Relaxed point defects in Al2MgSiN4 (Pmn21)

Each is one defect in a periodic cell, named by the atoms that it adds and removes. Nearby atoms may have rearranged, and its site needn't be the most stable one. Unless it was free, the lattice is the bulk crystal's, which may come from another functional.

Si in place of one N atom (Al16Mg8N31Si9, charge +7), loosely relaxed in r2SCAN:
64
Lattice="6.325 5.3306 -4.9825 6.325 -5.3306 -4.9825 -6.325 5.3306 -4.9825" pbc="T T T"
N 6.361 4.527 -13.016
Al 4.824 3.522 -12.488
Al 7.892 3.598 -12.456
N 6.418 1.08 -10.763
N 1.861 3.603 -10.611
N 4.673 3.587 -10.606
N 8.127 3.575 -10.601
N 1.854 8.847 -10.589
N 3.263 0.758 -10.441
N 3.361 6.223 -10.287
N 9.486 0.721 -10.183
Al 1.488 7.099 -10.114
Al 1.775 1.84 -10.026
Al 4.834 1.769 -10.016
Al 7.895 1.82 -9.951
Mg 0.141 4.498 -10.005
Si 3.276 4.337 -9.947
Mg 6.383 4.314 -9.862
Al 3.505 7.541 -8.749
Si 0.063 0.853 -8.369
N 3.285 -1.245 -8.273
N 9.523 -1.252 -8.228
N 1.474 1.729 -8.163
N 3.195 4.171 -8.242
N 1.638 7.103 -8.166
Mg 9.427 0.74 -8.068
N 4.952 1.738 -8.147
N 7.751 1.824 -8.082
N -1.275 7.094 -8.132
N 6.405 -0.744 -7.942
N 0.139 4.576 -7.932
Al -1.47 3.715 -7.783
N 6.338 4.558 -7.786
N -1.339 1.725 -7.722
Al 7.917 -1.755 -7.465
Mg 3.205 0.85 -7.538
Si 6.355 0.963 -7.52
Al 1.602 3.443 -7.519
Al 4.759 3.475 -7.5
Al 7.964 3.566 -7.479
Mg -3.075 6.224 -7.53
Si 0.097 6.277 -7.507
Al 4.914 -1.587 -7.307
Mg 2.906 5.773 -7.16
Si -1.859 1.863 -6.134
N 6.321 1.046 -5.779
Al 4.638 -3.53 -5.557
N -1.723 3.444 -5.634
N 1.77 3.52 -5.637
N 4.558 3.485 -5.646
N 6.359 -4.292 -5.385
N 4.647 -1.691 -5.441
N 3.174 0.763 -5.413
Mg 6.336 4.277 -5.193
Mg 0.054 4.468 -5.066
Al 4.785 1.735 -5.01
Si 3.209 4.264 -4.955
Si -3.134 4.437 -5.047
Si 3.167 -0.917 -4.943
Al 1.894 1.908 -4.807
N 3.179 -1.039 -3.215
N 1.324 1.757 -3.049
N -1.532 1.757 -2.539
Si -0.001 0.889 -2.362

Si in place of one N atom (Al16Mg8N31Si9, charge -1), loosely relaxed in r2SCAN:
64
Lattice="6.325 5.3306 -4.9825 6.325 -5.3306 -4.9825 -6.325 5.3306 -4.9825" pbc="T T T"
N 6.303 4.613 -12.873
Al 4.713 3.675 -12.442
Al 7.894 3.676 -12.443
N 6.305 1.221 -10.654
N 1.813 3.497 -10.681
N 4.558 3.607 -10.576
N 8.049 3.607 -10.577
N 1.714 8.905 -10.579
N 3.161 0.761 -10.424
N 9.446 0.761 -10.423
N 3.097 6.087 -10.349
Al 1.584 1.775 -9.978
Al 4.694 1.824 -9.979
Al 7.915 1.825 -9.978
Si 3.129 4.366 -9.953
Mg 6.303 4.483 -9.999
Al 1.536 7.128 -9.942
N 3.143 -1.022 -8.217
N 9.463 -1.023 -8.216
N 3.232 4.208 -8.217
N -1.492 1.683 -8.077
N 1.449 1.684 -8.078
N 4.894 1.799 -8.11
N 7.712 1.799 -8.11
Si -0.022 4.536 -8.123
N -1.453 7.294 -8.076
N 1.409 7.295 -8.076
N 6.303 -0.765 -7.869
N 6.303 4.578 -7.89
Al 4.688 -1.807 -7.564
Al 7.918 -1.807 -7.563
Mg 3.068 6.165 -7.554
Mg 3.205 0.846 -7.482
Mg 9.401 0.846 -7.483
Si -0.021 0.972 -7.463
Si 6.303 0.99 -7.522
Al 4.78 3.561 -7.466
Al 7.828 3.562 -7.466
Al -1.796 3.419 -7.409
Al 1.752 3.419 -7.409
Si -0.021 6.537 -7.429
N 6.304 1.172 -5.796
N 6.303 -4.236 -5.707
N 4.47 -1.833 -5.699
N -0.022 1.1 -5.714
N 4.567 3.574 -5.596
Mg 6.304 -0.881 -5.52
N -1.853 3.488 -5.523
N 1.81 3.487 -5.523
N 3.185 0.757 -5.365
Mg -0.021 4.481 -5.306
Al 4.698 -3.555 -4.995
Si 3.153 -0.965 -4.971
Al -1.627 1.732 -4.961
Al 1.583 1.731 -4.961
Al 4.747 1.797 -4.96
Si -3.211 4.396 -4.967
Si 3.167 4.395 -4.965
Mg 6.303 4.49 -5.003
N 3.049 -1.122 -3.235
N -1.434 1.739 -3.101
N 1.391 1.74 -3.102
Mg 3.214 0.835 -2.572
Si -0.021 0.946 -2.468

Si in place of one N atom (Al16Mg8N31Si9, charge -3), loosely relaxed in r2SCAN:
64
Lattice="6.325 5.3306 -4.9825 6.325 -5.3306 -4.9825 -6.325 5.3306 -4.9825" pbc="T T T"
N 6.311 4.556 -12.85
Al 7.861 3.634 -12.39
Al 4.718 3.665 -12.432
Mg 3.186 6.235 -12.359
N 1.822 3.474 -10.654
N 6.333 1.234 -10.646
N 4.566 3.597 -10.56
N 9.439 0.741 -10.511
N 8.045 3.592 -10.548
N 1.785 8.936 -10.527
N 3.182 0.788 -10.406
N 3.039 6.019 -10.212
Al 1.594 1.761 -9.989
Al 4.726 1.814 -9.955
Al 7.951 1.817 -9.965
Mg 6.307 4.512 -9.997
Mg 0.014 9.839 -9.964
Si 3.129 4.328 -9.907
Al 1.562 7.142 -9.924
N -1.382 1.523 -8.365
N 9.485 -0.996 -8.204
N 3.251 4.124 -8.181
N 3.013 -0.935 -8.084
N 1.467 1.685 -8.102
N 4.947 1.775 -8.087
N 7.76 1.77 -8.099
N -1.452 7.279 -8.057
N 1.393 7.254 -8.064
Si -0.153 4.448 -8.036
N 6.369 4.528 -7.892
Al 4.711 -1.779 -7.816
N 6.406 -0.747 -7.785
Mg 3.099 6.135 -7.658
Al 7.952 -1.807 -7.539
Si -0.004 0.941 -7.533
Si 6.365 0.974 -7.486
Mg 3.214 0.898 -7.445
Al -1.92 3.121 -7.412
Al 1.727 3.416 -7.413
Al 4.832 3.542 -7.448
Al 7.946 3.522 -7.439
Si -0.026 6.488 -7.418
N 6.371 -4.266 -5.785
N 4.48 -1.836 -5.818
N -0.01 1.115 -5.775
N 6.325 1.19 -5.757
N 4.607 3.582 -5.575
Mg 6.295 -0.901 -5.51
N 1.851 3.484 -5.526
N 3.21 0.769 -5.376
Mg 0.059 4.517 -5.281
Al 4.729 -3.579 -5.18
Al -1.687 1.87 -5.128
Si 3.19 -0.98 -5.024
Al 1.593 1.73 -4.985
Si 3.195 4.412 -4.964
Al 4.759 1.8 -4.941
N -1.668 3.719 -4.838
Si -3.184 4.463 -4.82
N 3.086 -1.109 -3.3
N -1.408 1.663 -3.146
N 1.431 1.739 -3.13
Mg 3.242 0.784 -2.564
Si 0.009 0.92 -2.527

Si in place of one N atom (Al16Mg8N31Si9, charge +2, atomic moments summing to 0.5 μB), loosely relaxed in r2SCAN:
64
Lattice="6.325 5.3306 -4.9825 6.325 -5.3306 -4.9825 -6.325 5.3306 -4.9825" pbc="T T T"
N 6.26 4.362 -12.794
Al 7.925 3.506 -12.452
Al 4.666 3.479 -12.408
N 6.323 1.139 -10.691
Al 1.7 1.789 -10.743
N 1.777 3.652 -10.705
N 8.115 3.53 -10.583
N 1.753 8.878 -10.564
N 3.211 0.721 -10.514
N 4.53 3.528 -10.539
N 9.511 0.78 -10.352
N 3.182 6.117 -10.42
Al 4.709 1.762 -9.956
Al 7.919 1.774 -9.953
Si 3.155 4.411 -9.97
Al 1.589 7.099 -9.981
Mg 0.004 9.771 -9.959
Mg 6.326 4.311 -9.93
Si 0.871 1.984 -8.478
N 3.155 -1.063 -8.22
N 9.515 -1.028 -8.204
N 3.174 4.334 -8.205
N -1.064 1.802 -8.119
N 4.866 1.785 -8.071
N 7.708 1.78 -8.082
N -1.415 7.116 -8.111
N 1.422 7.094 -8.094
N 6.289 -0.72 -7.947
N 6.329 4.542 -7.889
N -0.035 4.669 -7.855
Al 7.881 -1.626 -7.572
Al 4.762 -1.736 -7.487
Mg 3.148 0.829 -7.46
Mg 9.497 0.906 -7.544
Si 6.296 0.97 -7.464
Al 7.894 3.534 -7.45
Al 4.733 3.566 -7.472
Mg 3.19 6.263 -7.505
Si -0.014 6.363 -7.451
Al -1.514 3.585 -7.439
Al 1.6 3.886 -7.357
Si -0.039 0.596 -7.184
N 6.305 -4.309 -5.749
N 6.32 1.089 -5.724
N 4.606 -1.773 -5.599
N -1.751 3.516 -5.59
N 4.56 3.556 -5.598
N -0.017 0.967 -5.526
N 1.747 3.571 -5.513
N 3.145 0.75 -5.332
Al 4.761 -3.552 -5.058
Si 3.181 -0.999 -4.971
Mg 6.354 -0.836 -5.017
Al 4.75 1.786 -4.998
Si -3.166 4.368 -4.993
Mg -0.046 4.524 -5.039
Al -1.615 1.768 -4.939
Al 1.59 1.768 -4.911
Si 3.2 4.396 -4.946
N 3.196 -1.21 -3.233
N -1.394 1.812 -3.086
N 1.444 1.787 -2.94
Mg 3.262 0.742 -2.712
Si -0.048 0.906 -2.517

Si in place of one N atom (Al16Mg8N31Si9, charge +4, atomic moments summing to 0.6 μB), loosely relaxed in r2SCAN:
64
Lattice="6.325 5.3306 -4.9825 6.325 -5.3306 -4.9825 -6.325 5.3306 -4.9825" pbc="T T T"
N 6.292 4.431 -12.815
Al 4.69 3.487 -12.427
Al 7.932 3.509 -12.437
Al 1.889 1.807 -10.925
N 6.333 1.102 -10.699
N 4.549 3.53 -10.552
N 8.096 3.534 -10.568
N 1.767 3.616 -10.647
N 1.771 8.881 -10.553
N 3.254 0.713 -10.502
N 9.467 0.745 -10.395
N 3.2 6.101 -10.376
Al 4.753 1.761 -9.956
Al 7.9 1.77 -9.958
Si 3.177 4.393 -9.951
Al 1.599 7.104 -9.967
Mg 0.019 9.73 -9.965
Mg 6.333 4.339 -9.892
Si 0.512 1.955 -8.892
N 3.15 -1.04 -8.205
N 9.501 -1.037 -8.205
N 3.153 4.255 -8.2
N -1.174 1.787 -8.128
N 4.893 1.804 -8.076
N 7.717 1.79 -8.087
N -1.377 7.119 -8.117
N 1.429 7.095 -8.09
N 6.289 -0.713 -7.935
N -0.027 4.605 -7.867
N 6.332 4.589 -7.79
Al 7.869 -1.584 -7.555
Al 4.752 -1.708 -7.48
Mg 3.189 0.856 -7.477
Mg 9.468 0.898 -7.513
Si 6.31 0.986 -7.465
Mg 3.162 6.21 -7.535
Si 0.012 6.338 -7.452
Al 7.913 3.53 -7.429
Al -1.547 3.584 -7.408
Al 4.734 3.558 -7.444
Al 1.582 3.804 -7.391
Si -0.129 0.641 -7.187
N 6.336 1.108 -5.73
N 4.59 -1.764 -5.6
N 0.009 1.007 -5.553
N -1.745 3.502 -5.558
N 1.748 3.516 -5.555
N 4.567 3.567 -5.58
N 6.421 -4.179 -5.514
N 3.153 0.754 -5.322
Al 4.607 -3.534 -5.106
Si 3.163 -0.995 -4.969
Mg 6.323 -0.791 -5.041
Al 4.769 1.795 -5.002
Si -3.156 4.363 -4.974
Si 3.183 4.374 -4.957
Mg -0.031 4.505 -5.038
Al -1.607 1.771 -4.895
Al 1.617 1.763 -4.899
N 3.195 -1.215 -3.232
N -1.376 1.802 -3.001
N 1.472 1.789 -2.891
Mg 3.333 0.713 -2.772
Si -0.019 0.937 -2.463

Si in place of one N atom (Al16Mg8N31Si9, charge +6, atomic moments summing to 0.4 μB), loosely relaxed in r2SCAN:
64
Lattice="6.325 5.3306 -4.9825 6.325 -5.3306 -4.9825 -6.325 5.3306 -4.9825" pbc="T T T"
N 6.372 4.53 -13.011
Al 4.82 3.531 -12.484
Al 7.902 3.577 -12.467
N 6.421 1.089 -10.765
N 1.848 3.61 -10.602
N 4.666 3.587 -10.601
N 8.114 3.579 -10.599
N 1.844 8.849 -10.605
N 3.275 0.744 -10.462
N 3.364 6.21 -10.334
N 9.485 0.737 -10.169
Al 1.508 7.082 -10.167
Al 1.785 1.836 -10.038
Al 4.835 1.779 -10.021
Si 3.269 4.364 -9.953
Mg 0.102 4.484 -9.98
Al 7.894 1.825 -9.933
Mg 6.367 4.432 -9.923
Al 3.519 7.527 -8.825
Si 0.071 0.865 -8.362
N 3.279 -1.253 -8.296
N 9.526 -1.211 -8.206
N 1.495 1.734 -8.173
N 3.187 4.19 -8.24
N 1.634 7.089 -8.191
N 4.937 1.739 -8.145
N 7.734 1.819 -8.067
N -1.279 7.104 -8.133
Mg 9.461 0.798 -7.959
N 6.397 -0.745 -7.95
N 0.098 4.56 -7.907
N 6.334 4.568 -7.804
N -1.314 1.728 -7.732
Al -1.507 3.667 -7.637
Al 7.92 -1.745 -7.463
Mg 3.2 0.832 -7.535
Si 6.337 0.957 -7.516
Al 1.601 3.456 -7.518
Al 4.754 3.488 -7.508
Al 7.952 3.571 -7.494
Si 0.093 6.273 -7.514
Al 4.903 -1.607 -7.338
Mg 2.924 5.803 -7.156
Si -1.537 1.705 -6.007
N 6.302 1.04 -5.773
N -1.71 3.39 -5.613
N 1.769 3.526 -5.627
N 4.549 3.502 -5.644
Al 4.639 -3.52 -5.539
N 4.63 -1.684 -5.494
N 6.363 -4.289 -5.398
N 3.145 0.769 -5.398
Mg 6.337 4.277 -5.183
Si -3.123 4.413 -5.072
Mg 0.049 4.476 -5.069
Al 4.762 1.747 -5.01
Si 3.171 -0.923 -4.949
Si 3.199 4.283 -4.933
Al 1.781 1.873 -4.847
N 3.186 -1.057 -3.219
N 1.324 1.768 -3.035
Mg 3.242 0.894 -2.583
N -1.543 1.75 -2.559
Si -0.006 0.896 -2.364

Si in place of one N atom (Al16Mg8N31Si9, charge -2, atomic moments summing to 0.4 μB), loosely relaxed in r2SCAN:
64
Lattice="6.325 5.3306 -4.9825 6.325 -5.3306 -4.9825 -6.325 5.3306 -4.9825" pbc="T T T"
N 6.337 4.583 -12.854
Al 7.911 3.64 -12.442
Al 4.733 3.679 -12.434
N 6.322 1.219 -10.669
N 1.835 3.489 -10.667
N 4.583 3.597 -10.562
N 8.076 3.595 -10.586
N 9.47 0.758 -10.453
N 1.724 8.937 -10.524
N 3.186 0.764 -10.406
N 3.114 6.049 -10.281
Al 1.606 1.767 -9.97
Al 4.723 1.815 -9.969
Al 7.935 1.814 -9.996
Mg 6.34 4.473 -9.987
Al 1.579 7.137 -9.951
Si 3.152 4.343 -9.927
N 3.153 -1.023 -8.179
N 9.484 -0.993 -8.2
N -1.41 1.619 -8.159
N 7.693 1.762 -8.154
N 3.25 4.171 -8.194
N 1.483 1.676 -8.075
N 4.911 1.784 -8.1
Si -0.126 4.456 -8.064
N -1.435 7.297 -8.077
N 1.421 7.254 -8.081
N 6.33 -0.78 -7.852
N 6.359 4.542 -7.874
Al 4.72 -1.82 -7.582
Al 7.943 -1.799 -7.552
Mg 3.098 6.145 -7.584
Mg 3.223 0.847 -7.48
Si 0.014 0.951 -7.478
Si 6.321 0.968 -7.522
Al 4.817 3.548 -7.453
Mg 9.437 0.923 -7.442
Al 1.741 3.424 -7.41
Al 7.934 3.492 -7.436
Si -0.014 6.493 -7.445
Al -1.964 3.273 -7.328
N 6.337 1.171 -5.791
N 6.345 -4.243 -5.727
N 4.494 -1.833 -5.714
N -0.003 1.096 -5.721
N 4.592 3.578 -5.583
Mg 6.328 -0.884 -5.479
N 1.838 3.492 -5.516
N 3.211 0.772 -5.395
N -1.793 3.533 -5.407
Mg 0.007 4.486 -5.306
Al 4.734 -3.561 -5.027
Si 3.177 -0.953 -4.99
Al -1.62 1.738 -4.971
Al 1.608 1.735 -4.968
Al 4.772 1.797 -4.959
Si 3.191 4.407 -4.955
Mg 6.318 4.504 -4.985
Si -3.186 4.404 -4.922
N 3.05 -1.053 -3.277
N -1.399 1.713 -3.104
N 1.422 1.746 -3.107
Mg 3.241 0.834 -2.559
Si 0.02 0.92 -2.479

Si in place of one Mg atom (Al16Mg7N32Si9, charge +2), loosely relaxed in r2SCAN:
64
Lattice="6.325 5.3306 -4.9825 6.325 -5.3306 -4.9825 -6.325 5.3306 -4.9825" pbc="T T T"
N 6.317 4.574 -12.931
Al 4.757 3.565 -12.488
Al 7.879 3.567 -12.49
N 6.32 0.847 -10.644
N 4.574 3.533 -10.598
N 8.063 3.534 -10.599
N 1.743 3.572 -10.624
N 1.851 8.853 -10.605
N 3.154 0.771 -10.413
N 9.484 0.773 -10.414
N 3.187 6.105 -10.397
Al 1.575 1.785 -9.984
Al 4.697 1.769 -9.981
Al 7.941 1.772 -9.982
Si 3.163 4.38 -9.98
Mg 6.318 4.469 -10.007
Al 1.602 7.087 -9.983
N 3.159 -1.073 -8.224
N 9.478 -1.074 -8.224
N 6.318 -0.734 -8.164
N 3.139 4.246 -8.227
N -1.411 1.8 -8.086
N 1.399 1.799 -8.087
N 4.907 1.789 -8.118
N 7.731 1.791 -8.119
N -1.396 7.101 -8.078
N 1.385 7.103 -8.079
N -0.006 4.567 -7.958
N 6.319 4.563 -7.871
Mg 3.164 6.193 -7.554
Al 4.719 -1.788 -7.512
Al 7.918 -1.788 -7.514
Si -0.006 0.947 -7.491
Mg 3.149 0.872 -7.529
Mg 9.488 0.872 -7.531
Si 6.32 1.008 -7.517
Al -1.551 3.575 -7.527
Al 1.54 3.574 -7.529
Al 4.725 3.562 -7.498
Al 7.914 3.563 -7.5
Si -0.004 6.244 -7.511
N 6.32 1.068 -5.771
N 6.318 -4.243 -5.721
N -0.007 1.066 -5.742
N 4.57 -1.757 -5.64
N 4.462 3.522 -5.621
N -1.539 3.682 -5.534
N 1.53 3.684 -5.535
N 3.126 0.776 -5.414
Mg 6.319 4.452 -5.096
Al 4.738 -3.544 -4.999
Si 3.148 -0.949 -4.998
Mg 6.319 -0.86 -5.041
Al -1.557 1.756 -4.987
Al 1.543 1.757 -4.989
Al 4.713 1.755 -4.999
Si -3.146 4.423 -4.965
Si 3.135 4.425 -4.964
Si -0.005 4.502 -5.005
N 3.176 -1.084 -3.245
N -1.401 1.784 -3.117
N 1.389 1.783 -3.118
Mg 3.148 0.863 -2.57
Si -0.006 0.953 -2.478

Al in place of one Mg atom (Al41Mg19N80Si20, charge +1), relaxed in r2SCAN:
160
Lattice="-12.6499 0 0 -6.325 -5.3306 9.965 -6.325 10.6612 4.9825" pbc="T T T"
N -14.055 1.787 1.885
N -11.245 1.787 1.884
N -7.729 1.783 1.871
N -4.921 1.784 1.871
N -12.65 -0.755 2.06
N -6.325 -0.751 2.066
Mg -9.484 0.857 2.425
Mg -3.166 0.856 2.425
Si -12.65 0.951 2.497
Si -6.325 0.963 2.497
Al -14.207 3.564 2.461
Al -11.092 3.564 2.46
Al -7.907 3.556 2.474
Al -4.742 3.555 2.474
N -12.65 1.078 4.244
N -6.325 1.104 4.246
N -6.325 6.406 4.244
N -12.65 6.281 4.279
N -14.41 -1.782 4.361
N -10.889 -1.782 4.361
N -8.081 -1.777 4.365
N -4.568 -1.778 4.364
N -8.139 3.545 4.357
N -4.51 3.544 4.357
N -14.287 3.618 4.405
N -11.012 3.618 4.405
N -17.209 8.873 4.366
N -14.395 8.87 4.361
N -10.905 8.87 4.36
N -8.091 8.873 4.366
N -15.799 0.77 4.551
N -9.5 0.77 4.551
N -15.806 6.095 4.551
N -9.493 6.095 4.55
Mg -12.65 -0.873 4.924
Mg -6.325 -0.849 4.927
Al -12.65 4.487 4.942
Mg -6.325 4.453 4.909
Mg -12.65 9.817 4.926
Mg -6.325 9.798 4.92
Si -15.808 -0.952 4.986
Si -9.491 -0.952 4.986
Al -14.225 1.763 4.977
Al -11.074 1.763 4.978
Al -7.926 1.772 4.973
Al -4.724 1.771 4.973
Si -15.791 4.401 4.997
Si -9.508 4.401 4.997
Al -17.39 7.102 4.975
Al -14.251 7.104 4.972
Al -11.049 7.104 4.972
Al -7.91 7.102 4.975
Si -15.807 9.701 4.987
Si -9.493 9.701 4.987
N -15.812 -1.079 6.732
N -9.488 -1.079 6.732
N -15.805 4.254 6.732
N -9.495 4.255 6.732
N -15.808 9.575 6.732
N -9.492 9.575 6.732
N -7.724 -3.552 6.848
N -4.927 -3.552 6.848
N -14.053 7.118 6.846
N -11.248 7.118 6.846
N -14.055 -3.546 6.856
N -11.246 -3.546 6.856
N -17.571 1.785 6.854
N -14.052 1.784 6.856
N -11.248 1.784 6.856
N -7.73 1.785 6.854
N -12.651 4.578 6.899
N -17.571 7.112 6.856
N -7.729 7.112 6.856
N -12.65 -0.757 7.047
N -18.976 4.569 7.038
N -6.325 -0.756 7.052
Mg -15.816 0.858 7.422
Mg -9.484 0.858 7.422
Mg -15.815 6.202 7.424
Mg -9.484 6.202 7.424
Al -17.401 -1.775 7.457
Al -14.223 -1.771 7.465
Al -11.076 -1.771 7.465
Al -7.898 -1.776 7.457
Si -12.65 0.95 7.482
Si -6.325 0.958 7.478
Al -17.404 3.559 7.462
Al -14.231 3.552 7.456
Al -11.07 3.552 7.456
Al -7.897 3.559 7.462
Si -18.975 6.283 7.473
Si -12.65 6.3 7.454
Al -17.402 8.89 7.46
Al -14.22 8.898 7.465
Al -11.08 8.898 7.465
Al -7.898 8.89 7.46
N -12.65 -4.242 9.221
N -6.325 -4.246 9.229
N -18.975 1.09 9.227
N -12.65 1.082 9.225
N -18.975 6.413 9.219
N -12.65 6.383 9.197
N -17.212 -1.787 9.344
N -8.087 -1.787 9.345
N -17.209 3.548 9.347
N -8.091 3.548 9.347
N -14.393 3.558 9.333
N -10.907 3.558 9.333
N -14.412 -1.779 9.353
N -10.888 -1.779 9.353
N -15.81 -4.579 9.536
N -9.49 -4.579 9.536
N -15.813 0.762 9.548
N -9.487 0.762 9.547
N -15.811 6.09 9.535
N -9.488 6.091 9.535
Mg -18.975 -0.865 9.871
Mg -12.65 -0.863 9.911
Mg -18.975 4.472 9.902
Al -14.238 7.101 9.947
Al -11.061 7.101 9.947
Al -17.383 -3.563 9.955
Al -14.241 -3.558 9.951
Al -11.06 -3.558 9.951
Al -7.918 -3.563 9.955
Si -15.816 -0.953 9.971
Si -9.484 -0.954 9.971
Al -20.564 1.774 9.96
Al -17.386 1.774 9.96
Al -14.236 1.774 9.954
Al -11.064 1.774 9.954
Si -15.807 4.38 9.965
Si -9.493 4.381 9.965
Mg -12.65 4.467 9.95
Al -20.563 7.104 9.955
Al -17.385 7.104 9.955
N -15.824 -1.081 11.724
N -9.475 -1.082 11.724
N -22.139 4.241 11.71
N -15.812 4.24 11.71
N -14.049 1.783 11.838
N -11.252 1.783 11.837
N -20.371 1.776 11.858
N -17.58 1.776 11.858
N -18.975 -0.763 11.994
N -12.65 -0.768 12.043
N -18.975 4.575 12.023
N -12.651 4.566 12.045
Mg -22.145 0.866 12.391
Si -18.975 0.93 12.446
Mg -15.806 0.866 12.391
Al -20.544 3.564 12.439
Al -17.407 3.564 12.439
Mg -22.139 6.191 12.392
Mg -15.811 6.191 12.392
Si -12.65 0.95 12.463
Al -14.225 3.556 12.452
Al -11.075 3.556 12.451
Si -18.975 6.288 12.457
Si -12.65 6.282 12.464

Si in place of one Al atom (Al39Mg20N80Si21, charge +1), relaxed in r2SCAN:
160
Lattice="-12.6499 0 0 -6.325 -5.3306 9.965 -6.325 10.6612 4.9825" pbc="T T T"
N -11.253 1.79 1.76
N -14.048 1.788 1.862
N -7.735 1.781 1.87
N -4.925 1.783 1.87
N -12.65 -0.756 2.049
N -6.328 -0.757 2.065
Mg -9.482 0.867 2.446
Mg -3.166 0.864 2.433
Si -12.662 0.946 2.47
Si -6.325 0.952 2.494
Al -14.223 3.568 2.481
Al -11.081 3.578 2.474
Al -7.891 3.559 2.488
Al -4.753 3.56 2.479
N -12.626 1.1 4.206
N -6.323 1.087 4.24
N -12.657 6.429 4.24
N -6.329 6.413 4.239
N -10.889 3.542 4.347
N -14.404 -1.778 4.368
N -10.89 -1.782 4.366
N -8.083 -1.781 4.372
N -4.562 -1.778 4.366
N -8.084 3.548 4.365
N -14.405 3.555 4.359
N -4.561 3.553 4.361
N -17.226 8.88 4.366
N -14.43 8.922 4.366
N -10.888 8.886 4.368
N -8.082 8.881 4.366
N -15.804 0.761 4.555
N -9.489 0.762 4.551
N -15.814 6.098 4.552
N -9.492 6.09 4.554
Mg -12.644 -0.852 4.919
Mg -6.321 -0.857 4.923
Mg -12.65 4.481 4.925
Mg -6.323 4.469 4.926
Mg -12.647 9.801 4.927
Mg -6.328 9.783 4.919
Si -15.809 -0.951 4.987
Si -9.487 -0.953 4.988
Al -14.231 1.781 4.961
Al -11.053 1.778 4.983
Al -7.91 1.774 4.975
Al -4.731 1.778 4.97
Si -15.81 4.383 4.985
Si -9.486 4.377 4.982
Al -17.39 7.095 4.973
Al -14.249 7.121 4.97
Al -11.062 7.109 4.975
Al -7.916 7.1 4.974
Si -15.845 9.708 4.999
Si -9.484 9.71 4.987
N -15.814 -1.084 6.74
N -9.483 -1.082 6.734
N -15.812 4.249 6.732
N -9.492 4.24 6.727
N -15.821 9.596 6.737
N -9.487 9.583 6.733
N -4.914 -3.55 6.838
N -14.047 1.78 6.845
N -7.714 -3.551 6.883
N -14.056 -3.549 6.859
N -11.249 -3.55 6.861
N -17.572 1.783 6.854
N -11.247 1.782 6.857
N -7.725 1.776 6.858
N -17.572 7.115 6.857
N -14.057 7.123 6.854
N -11.249 7.115 6.86
N -7.728 7.115 6.858
N -12.647 -0.759 7.041
N -18.977 4.572 7.047
N -12.652 4.574 7.045
N -6.311 -0.766 7.062
Al -17.398 -1.786 7.441
Mg -15.811 0.867 7.4
Mg -9.487 0.862 7.42
Mg -15.811 6.19 7.418
Mg -9.488 6.187 7.409
Al -14.216 -1.77 7.454
Al -11.075 -1.772 7.461
Al -7.896 -1.766 7.465
Si -12.649 0.953 7.477
Si -6.319 0.955 7.481
Al -17.403 3.561 7.46
Al -14.223 3.557 7.459
Al -11.081 3.56 7.466
Al -7.899 3.556 7.462
Si -18.975 6.284 7.479
Si -12.655 6.286 7.476
Al -17.405 8.885 7.469
Al -14.222 8.893 7.468
Al -11.078 8.892 7.463
Al -7.903 8.887 7.464
N -12.664 -4.247 9.228
N -18.975 1.077 9.227
N -12.656 1.078 9.222
N -18.972 6.415 9.225
N -12.653 6.413 9.225
N -6.226 -4.205 9.255
N -14.41 -1.783 9.341
N -10.885 -1.783 9.344
N -8.078 -1.78 9.347
N -17.216 3.544 9.346
N -14.416 3.537 9.346
N -8.088 3.546 9.347
N -17.209 -1.893 9.376
N -10.895 3.549 9.351
N -9.47 -4.567 9.533
N -15.835 0.729 9.526
N -9.491 0.758 9.538
N -15.808 6.089 9.547
N -9.484 6.089 9.535
N -15.918 -4.512 9.56
Mg -18.981 -0.856 9.903
Mg -12.641 -0.86 9.906
Mg -18.976 4.469 9.902
Mg -12.657 4.466 9.905
Al -11.056 7.101 9.932
Si -17.389 -3.555 9.959
Al -11.06 -3.557 9.952
Al -14.238 -3.542 9.961
Al -7.915 -3.543 9.954
Si -15.796 -0.968 9.979
Si -9.487 -0.951 9.971
Al -20.569 1.772 9.956
Al -17.392 1.773 9.956
Al -14.247 1.761 9.952
Al -11.066 1.771 9.954
Si -15.815 4.372 9.97
Si -9.49 4.376 9.967
Al -20.561 7.102 9.951
Al -17.384 7.101 9.958
Al -14.237 7.102 9.963
N -15.812 -1.09 11.714
N -9.486 -1.085 11.715
N -15.814 4.247 11.716
N -22.142 4.253 11.718
N -20.381 1.789 11.842
N -17.572 1.785 11.838
N -14.059 1.781 11.836
N -11.251 1.785 11.839
N -18.971 -0.755 12.018
N -12.653 -0.759 12.026
N -18.976 4.573 12.028
N -12.65 4.581 12.051
Mg -22.14 0.862 12.395
Mg -15.815 0.865 12.402
Al -20.551 3.568 12.441
Al -17.403 3.561 12.448
Al -14.23 3.557 12.446
Al -11.077 3.555 12.443
Mg -22.139 6.195 12.366
Mg -15.814 6.188 12.392
Si -12.625 6.289 12.446
Si -18.977 0.963 12.46
Si -12.653 0.954 12.458
Si -18.978 6.283 12.46
